Relaxed point defects in Sc4Pt3Ga (R-3m)

Each is one defect in a periodic cell, named by the atoms that it adds and removes. Nearby atoms may have rearranged, and its site needn't be the most stable one. Unless it was free, the lattice is the bulk crystal's, which may come from another functional.

One interstitial H atom (Ga4HPt12Sc16), relaxed in r2SCAN with the lattice free:
33
Lattice="-9.2534 -0.0091 -0.0141 -4.619 8.0623 0.2295 4.6179 2.4705 -7.6599" pbc="T T T"
Pt -6.94 6.578 -7.371
Pt -2.312 6.579 -7.379
Sc -4.6 5.102 -6.679
Sc -0.007 5.125 -6.697
Sc -2.303 9.247 -6.487
Sc -6.948 9.26 -6.499
Pt 0.029 7.799 -5.673
Pt -4.638 7.811 -5.645
Pt -6.935 4.062 -5.328
Pt -2.316 4.079 -5.324
Sc -4.631 2.495 -4.953
Sc -0.009 2.508 -4.982
Sc -6.944 6.655 -4.593
Sc -2.305 6.676 -4.6
Ga -4.633 5.103 -3.839
Ga 0.002 5.083 -3.82
Ga -6.971 1.416 -3.72
Ga -2.306 1.37 -3.709
Sc -9.265 7.884 -2.735
Sc -4.608 7.871 -2.721
Sc -6.926 3.982 -2.586
Sc -2.341 3.979 -2.626
Pt -4.631 2.404 -2.22
Pt 0.011 2.409 -2.249
Pt -11.554 6.691 -1.682
Pt -6.931 6.734 -1.684
Sc -6.934 1.344 -0.853
H -1.115 3.277 -0.89
Sc -2.335 1.321 -0.842
Sc -9.224 5.307 -0.82
Sc -4.623 5.291 -0.819
Pt -9.245 7.951 0.054
Pt -4.627 7.973 0.067

One Sc vacancy (Ga6Pt18Sc23), relaxed in r2SCAN:
47
Lattice="-4.6622 8.0752 0 6.9933 -1.3459 -7.6535 -4.6622 -5.3835 -7.6535" pbc="T T T"
Pt 0.12 -5.366 -13.442
Sc -0.083 -2.714 -12.437
Sc -2.308 1.299 -12.448
Ga 0.188 0.062 -11.475
Ga 2.331 -3.981 -11.399
Sc -4.682 2.667 -10.518
Sc 0.003 2.709 -10.454
Sc -2.195 -1.294 -10.392
Sc 2.394 -1.338 -10.382
Pt 0.225 -2.812 -9.671
Pt 4.616 -2.725 -9.592
Pt 2.3 1.307 -9.633
Pt -2.36 1.406 -9.562
Sc -2.362 -3.985 -8.578
Sc -4.707 0.024 -8.562
Sc 4.675 0.028 -8.613
Sc 2.364 4.039 -8.491
Sc -0.035 0.033 -8.438
Sc -2.325 3.951 -8.388
Pt -4.77 2.711 -7.769
Pt -4.652 -5.332 -7.652
Pt -2.487 -1.234 -7.682
Pt 0.132 2.721 -7.736
Pt -6.902 -1.361 -7.589
Pt 2.284 -1.344 -7.547
Sc -0.088 -2.703 -6.762
Ga -2.473 1.276 -6.846
Sc -4.582 -2.711 -6.689
Sc -7.001 1.371 -6.673
Sc 2.35 1.35 -6.715
Sc 0.016 5.402 -6.706
Pt 0.175 -0.186 -5.522
Pt -4.798 -0.12 -5.517
Pt -2.384 4.361 -5.491
Pt -6.757 3.882 -5.427
Pt 1.988 3.867 -5.423
Sc -0.43 2.475 -4.984
Sc -2.315 -1.197 -4.851
Sc -4.371 2.561 -4.906
Sc 2.434 -1.248 -4.683
Ga -4.668 5.337 -3.911
Ga 2.052 1.54 -3.835
Ga 0.06 5.089 -3.838
Sc -0.071 -0.032 -2.762
Sc -2.377 4.052 -2.732
Pt 0.011 2.72 -2.161
Pt -2.42 6.774 -1.846

One Pt vacancy (Ga6Pt17Sc24), relaxed in r2SCAN:
47
Lattice="-4.6622 8.0752 0 6.9933 -1.3459 -7.6535 -4.6622 -5.3835 -7.6535" pbc="T T T"
Pt -2.256 -1.378 -13.395
Pt -0.033 -5.355 -13.35
Sc -2.372 1.321 -12.68
Sc 0.037 -2.7 -12.503
Ga 2.383 -4.125 -11.461
Ga -0.077 0.018 -11.5
Ga -4.674 0.035 -11.385
Sc -2.344 -1.393 -10.494
Sc 2.329 -1.356 -10.514
Sc -4.672 2.722 -10.445
Sc 0.034 2.676 -10.439
Pt -2.343 1.31 -10.031
Pt 0.018 -2.643 -9.701
Pt 4.696 -2.684 -9.627
Pt 2.364 1.289 -9.638
Sc -2.292 -4.035 -8.557
Sc -0.053 0.021 -8.594
Sc -2.351 3.971 -8.572
Sc 4.659 -0.008 -8.533
Sc -4.592 0.052 -8.55
Sc 2.322 4.03 -8.545
Pt 2.316 -1.393 -7.778
Pt -2.29 -1.374 -7.697
Pt -0.041 2.72 -7.61
Pt -4.647 2.739 -7.529
Sc -4.653 -2.684 -6.762
Sc 2.261 1.294 -6.757
Sc -6.991 1.354 -6.774
Sc -0.04 5.381 -6.75
Sc 0.02 -2.626 -6.735
Sc -2.278 1.325 -6.713
Pt -4.695 0.057 -5.669
Pt -7.027 4.03 -5.68
Pt -2.349 3.989 -5.606
Pt 0.012 0.036 -5.276
Sc 2.341 -1.376 -4.862
Sc -2.365 -1.331 -4.868
Sc -4.66 2.702 -4.793
Sc 0.013 2.739 -4.813
Ga 2.343 1.31 -3.922
Ga -2.254 1.328 -3.807
Ga -4.714 5.471 -3.846
Sc -2.368 4.046 -2.804
Sc 0.041 0.025 -2.627
Pt -2.298 6.7 -1.957
Pt -0.075 2.724 -1.912
Pt -2.331 4.038 0

One Ga vacancy (Ga5Pt18Sc24), relaxed in r2SCAN:
47
Lattice="-4.6622 8.0752 0 6.9933 -1.3459 -7.6535 -4.6622 -5.3835 -7.6535" pbc="T T T"
Pt -0.047 -5.398 -13.087
Pt -2.442 -1.401 -13.08
Sc 0.003 -2.677 -12.572
Sc -2.301 1.356 -12.597
Ga -2.276 -4.014 -11.467
Ga -4.608 0.035 -11.511
Ga -0.055 -0.024 -11.494
Ga 2.277 -4.072 -11.449
Sc 2.407 -1.308 -10.508
Sc -2.334 -1.36 -10.388
Sc -4.693 2.682 -10.364
Sc 0.022 2.693 -10.434
Pt 0.111 -2.636 -9.881
Pt -2.285 1.36 -9.873
Pt 4.626 -2.702 -9.596
Pt 2.368 1.352 -9.537
Sc -2.309 -4.061 -8.553
Sc -0.018 -0.016 -8.597
Sc 4.651 0.005 -8.568
Sc -4.65 0.054 -8.576
Sc -2.371 4.016 -8.57
Sc 2.367 4.046 -8.544
Pt 2.297 -1.362 -7.676
Pt -6.905 -1.308 -7.746
Pt -2.42 -1.384 -7.561
Pt 0.034 2.708 -7.631
Pt -4.688 2.679 -7.415
Sc -0.035 -2.7 -6.763
Sc -7.016 1.37 -6.754
Sc -4.674 -2.745 -6.731
Sc -2.32 1.341 -6.739
Sc 2.349 1.362 -6.71
Sc 0.04 5.405 -6.737
Pt -0.037 -0.006 -5.77
Pt -4.661 0.001 -5.712
Pt -2.295 4.048 -5.711
Pt -6.839 4.063 -5.491
Sc 2.309 -1.347 -4.873
Sc -2.359 -1.304 -4.801
Sc -0.076 2.654 -4.799
Sc -4.579 2.637 -4.735
Ga -4.662 5.383 -3.827
Sc -0.084 0.055 -2.919
Sc -2.303 3.995 -2.852
Pt -2.485 6.704 -2.162
Pt -0.001 2.691 -1.941
Pt 0.026 0.013 -0.239

One interstitial He atom (Ga8HePt24Sc32), relaxed in r2SCAN with the lattice free:
65
Lattice="4.4909 -8.1555 -0.0276 -13.8225 7.9535 0.0628 -22.9797 13.2367 -15.0418" pbc="T T T"
Pt -27.589 13.22 -14.971
Pt -34.518 17.241 -14.944
Sc -25.021 12.058 -14.564
Sc -32.139 15.907 -14.2
Sc -23.099 7.749 -14.123
Sc -30.023 11.758 -14.107
He -26.001 11.046 -13.283
Pt -22.964 10.589 -13.129
Pt -29.896 14.623 -13.071
Pt -25.655 14.228 -12.889
Pt -32.719 18.235 -12.768
Sc -18.567 5.201 -12.353
Sc -25.458 9.242 -12.379
Sc -20.925 8.884 -12.211
Sc -27.829 12.916 -12.187
Ga -18.335 7.996 -11.283
Ga -20.886 11.582 -11.258
Ga -27.838 15.598 -11.237
Ga -25.312 12.061 -11.077
Sc -16.282 6.268 -10.324
Sc -23.227 10.28 -10.306
Sc -13.757 2.473 -10.173
Sc -20.675 6.503 -10.167
Pt -16.149 8.821 -9.681
Pt -23.092 12.842 -9.593
Pt -13.708 5.342 -9.454
Pt -20.677 9.302 -9.406
Sc -9.267 -0.178 -8.459
Sc -16.179 3.793 -8.425
Sc -18.412 7.958 -8.277
Sc -11.506 3.997 -8.237
Pt -16.043 6.599 -7.568
Pt -22.947 10.584 -7.535
Pt -13.898 2.563 -7.449
Pt -20.775 6.566 -7.438
Sc -11.517 1.195 -6.748
Sc -18.417 5.187 -6.695
Sc -13.845 5.248 -6.607
Sc -20.762 9.212 -6.56
Pt -9.227 -0.052 -5.579
Pt -16.128 3.952 -5.585
Pt -11.893 3.597 -5.38
Pt -18.778 7.59 -5.338
Sc -9.285 2.688 -4.864
Sc -16.177 6.688 -4.823
Sc -11.612 6.405 -4.706
Sc -18.534 10.366 -4.677
Ga -4.583 -2.691 -3.78
Ga -7.118 0.901 -3.76
Ga -14.018 4.903 -3.76
Ga -11.512 1.305 -3.74
Sc -6.996 3.724 -2.846
Sc -4.461 -0.067 -2.668
Sc -11.389 3.947 -2.673
Sc -13.925 7.733 -2.721
Pt -2.374 -1.889 -2.186
Pt -9.299 2.175 -2.156
Pt 0.036 -5.381 -1.981
Pt -6.876 -1.381 -1.918
Sc 0.042 -2.784 -0.969
Sc -6.869 1.263 -0.918
Sc 2.253 -6.596 -0.822
Sc -4.654 -2.754 -0.78
Pt -2.268 -4.176 -0.14
Pt -9.131 0.029 0.004
